Relaxed crystal structures

MoIrB (Pnma), relaxed in r2SCAN:
{"group": "Pnma", "cell": {"a": 6.247, "b": 3.382, "c": 6.769}, "sites": [["Mo", "4c", 0.0229, 0.25, 0.1615], ["Ir", "4c", 0.156, 0.25, 0.5561], ["B", "4c", 0.7694, 0.25, 0.6309]]}

MoIrPd (P2/m), relaxed in r2SCAN:
{"group": "P2/m", "cell": {"a": 4.811, "b": 2.772, "c": 13.331, "beta": 89.39}, "sites": [["Pd", "2m", 0.1713, 0, 0.0865], ["Pd", "2n", 0.6745, 0.5, 0.0881], ["Mo", "2m", 0.8423, 0, 0.2556], ["Ir", "2n", 0.3356, 0.5, 0.254], ["Mo", "2m", 0.1736, 0, 0.4145], ["Ir", "2n", 0.6797, 0.5, 0.4159]]}

WMoC (P21/c), relaxed in r2SCAN:
{"group": "P2_1/c", "cell": {"a": 4.722, "b": 5.206, "c": 7.675, "beta": 127.76}, "sites": [["Mo", "4e", 0.1236, 0.08, 0.3748], ["W", "4e", 0.3614, 0.5811, 0.6206], ["C", "4e", 0.3807, 0.7465, 0.3783]]}

MoGeSi (Pnma), relaxed in r2SCAN:
{"group": "Pnma", "cell": {"a": 6.18, "b": 3.414, "c": 8.46}, "sites": [["Mo", "4c", 0.2539, 0.25, 0.3293], ["Ge", "4c", 0.0694, 0.25, 0.6279], ["Si", "4c", 0.1303, 0.25, 0.0378]]}

MoIrPd (P2/m), relaxed in r2SCAN:
{"group": "P2/m", "cell": {"a": 4.814, "b": 2.764, "c": 20.011, "beta": 89.95}, "sites": [["Pd", "1a", 0, 0, 0], ["Pd", "1e", 0.5, 0.5, 0], ["Pd", "2m", 0.6591, 0, 0.1142], ["Pd", "2n", 0.1634, 0.5, 0.1152], ["Mo", "2m", 0.3351, 0, 0.2259], ["Ir", "2n", 0.8299, 0.5, 0.2254], ["Mo", "2m", 0.6727, 0, 0.3332], ["Ir", "2n", 0.1791, 0.5, 0.3333], ["Mo", "2m", 0.3299, 0, 0.4458], ["Ir", "2n", 0.8263, 0.5, 0.4442]]}
